Relaxed structures: amorphous Si58Zr23B19 oxide

A learned potential made each cell by melting and quenching, and DFT then relaxed it at 0 K.

A cell of the glass, with its volume free (B8O68Si20Zr8), relaxed in r2SCAN+rVV10:
104
Lattice="11.2421 0 0 0 11.2421 0 0 0 11.2421" pbc="T T T"
Si 5.121 0.285 0.024
B 7.144 6.521 0.113
O 6.717 0.332 0.168
O 1.749 6.053 0.3
O 4.673 10.031 0.379
O 10.646 8.141 0.589
Si 10.286 9.742 0.661
O 8.976 1.192 0.814
O 4.374 1.352 1.02
O 8.692 9.883 1.008
O 9.042 3.812 1.067
Zr 1.027 4.26 1.067
O 3.461 7.882 1.1
Si 7.908 0.054 1.211
Si 4.238 2.99 1.176
O 0.067 2.437 1.307
O 6.747 6.605 1.412
Si 9.696 2.411 1.562
O 2.725 3.39 1.583
Zr 1.539 0.537 1.726
Si 3.969 9.317 1.655
O 11.17 10.611 1.69
O 2.771 10.281 2.103
O 5.242 3.561 2.283
O 0.009 5.124 2.556
O 7.311 0.149 2.705
O 9.011 6.526 2.846
O 5.039 9.008 2.813
Si 7.404 6.444 2.89
O 9.434 2.187 3.112
O 1.784 1.616 3.426
O 7.019 5.013 3.521
Si 10.385 6.067 3.552
B 6.108 8.819 3.623
Si 5.601 4.257 3.704
O 6.786 7.657 3.759
O 0.012 7.404 3.852
B 7.109 11.072 4.017
O 4.569 5.472 4.1
O 2.38 4.208 4.192
O 6.547 9.88 4.396
Si 1.628 2.8 4.491
Si 9.96 2.313 4.623
O 0.074 3.214 4.677
O 2.444 6.976 4.719
O 1.271 9.507 4.727
O 5.672 3.112 4.826
Si 3.143 5.489 4.844
Si 1.128 7.919 4.885
O 10.02 5.464 5.033
O 7.455 0.607 5.073
O 10.494 0.889 5.158
O 8.751 3.009 5.402
Zr 11.002 10.38 5.806
O 2.206 2.26 5.924
O 9.205 9.684 5.864
Zr 7.029 2.427 6.133
O 1.047 5.311 6.299
O 0.376 8.015 6.444
Si 10.684 5.102 6.456
O 3.344 5.257 6.472
Zr 7.653 10.463 6.872
B 2.129 5.311 7.141
O 6.506 8.875 7.095
O 6.722 6.48 7.238
O 5.95 0.822 7.259
Si 2.558 1.697 7.344
O 10.419 3.771 7.289
O 6.837 4.058 7.306
O 3.355 0.278 7.417
O 8.379 1.321 7.54
O 10.281 6.311 7.531
B 10.842 7.531 7.461
B 6.105 7.695 7.62
B 6.351 5.245 7.72
O 11.157 10.666 7.78
O 3.894 2.508 8.097
Si 4.667 0.921 8.172
O 1.367 1.771 8.375
Zr 9.457 2.609 8.535
O 2.045 5.304 8.482
O 5.097 7.647 8.551
O 8.66 10.03 8.573
O 5.372 5.242 8.745
O 10.67 8.254 8.674
Si 10.225 9.916 8.854
Zr 3.587 4.268 9.407
B 5.238 6.605 9.496
O 4.8 0.59 9.713
O 8.53 3.895 9.718
O 10.709 2.01 9.935
Si 1.081 1.958 9.984
O 1.851 8.022 10.125
O 3.964 6.29 10.239
O 1.805 3.399 10.333
O 6.339 6.809 10.34
Zr 0.126 7.054 10.42
O 10.59 10.243 10.379
O 10.751 5.084 10.803
O 1.711 0.858 10.98
O 4.564 3.593 10.955
Si 9.146 4.702 10.96
O 8.466 6.156 11.089
Si 2.86 7.164 11.057

A cell of the glass, with its volume free (B6O65Si20Zr8), relaxed in r2SCAN+rVV10:
99
Lattice="11.2165 0 0 0 11.2165 0 0 0 11.2165" pbc="T T T"
Si 5.525 2.285 0.047
O 0.375 3.192 0.09
O 5.292 6.132 0.105
Zr 3.347 6.677 0.227
O 5.594 0.714 0.373
O 1.743 7.814 0.563
O 3.979 2.498 0.695
Si 9.774 9.609 0.718
O 6.453 3.287 0.927
O 9.1 3.441 0.937
O 0.129 9.891 0.895
O 2.753 10.327 0.951
O 7.692 5.684 1.069
O 9.034 11.013 1.099
O 2.916 4.755 1.158
Si 1.554 9.243 1.274
Si 7.743 4.094 1.484
Zr 4.015 0.436 1.668
O 9.197 8.445 1.665
O 3.921 7.476 2.17
O 10.646 1.423 2.443
Si 9.287 0.532 2.502
Zr 3.948 3.616 2.619
O 2.589 1.657 2.712
O 8.023 1.501 2.857
O 5.138 5.124 2.897
O 1.624 9.039 2.903
O 5.167 1.876 3.046
Zr 8.401 7.335 3.04
O 7.807 4.048 3.1
O 6.426 7.378 3.061
O 0.448 3.805 3.195
Si 4.989 6.7 3.155
O 4.405 10.492 3.36
O 9.853 6.118 3.562
Si 11.101 2.372 3.674
O 9.406 10.728 3.744
B 1.379 4.648 3.801
Si 8.186 2.704 3.928
Zr 3.236 8.896 3.932
O 2.664 4.25 3.975
B 2.343 1.541 4.101
O 0.925 5.859 4.229
O 9.704 2.647 4.521
B 10.77 5.847 4.494
O 1.048 1.675 4.565
O 4.262 7.111 4.614
O 8.473 8.496 4.627
Zr 5.334 0.743 4.654
O 6.881 10.69 4.658
Si 8.381 10.091 4.842
O 3.382 1.321 4.943
O 7.038 2.491 5.122
O 2.604 9.866 5.529
O 5.552 4.662 5.637
O 8.187 4.712 5.687
O 10.447 5.496 5.786
Si 6.852 3.865 6.081
O 8.913 10.548 6.31
B 9.332 5.007 6.384
Zr 4.348 6.015 6.588
O 4.543 11.116 6.765
Si 2.891 10.701 6.884
O 2.546 5.405 6.968
O 2.06 0.812 7.238
O 4.521 7.817 7.374
O 6.709 0.132 7.509
O 6.855 3.383 7.619
O 9.331 4.804 7.728
Si 8.188 10.687 7.743
B 5.505 10.772 7.741
O 1.246 3.33 7.976
O 2.776 9.664 8.128
Si 1.7 4.885 8.219
O 5.014 5.107 8.277
Si 1.463 1.752 8.407
O 0.44 5.862 8.408
O 7.94 9.212 8.354
Si 4.057 8.76 8.613
O 8.984 0.436 8.722
O 0.01 1.129 8.738
Si 10.116 5.708 8.822
O 9.456 7.159 8.828
O 5.238 9.921 8.755
Si 6.102 4.101 8.877
B 9.932 1.334 9.086
Si 8.539 8.279 9.515
O 2.444 1.828 9.691
O 2.475 4.966 9.696
O 9.521 2.413 9.814
O 5.498 2.85 9.755
O 7.126 4.946 9.827
O 3.776 7.935 9.937
O 9.998 4.992 10.26
O 7.384 7.551 10.393
O 9.46 9.235 10.414
Zr 2.265 3.399 10.942
Si 10.074 3.497 10.873
Si 6.824 6.131 10.921
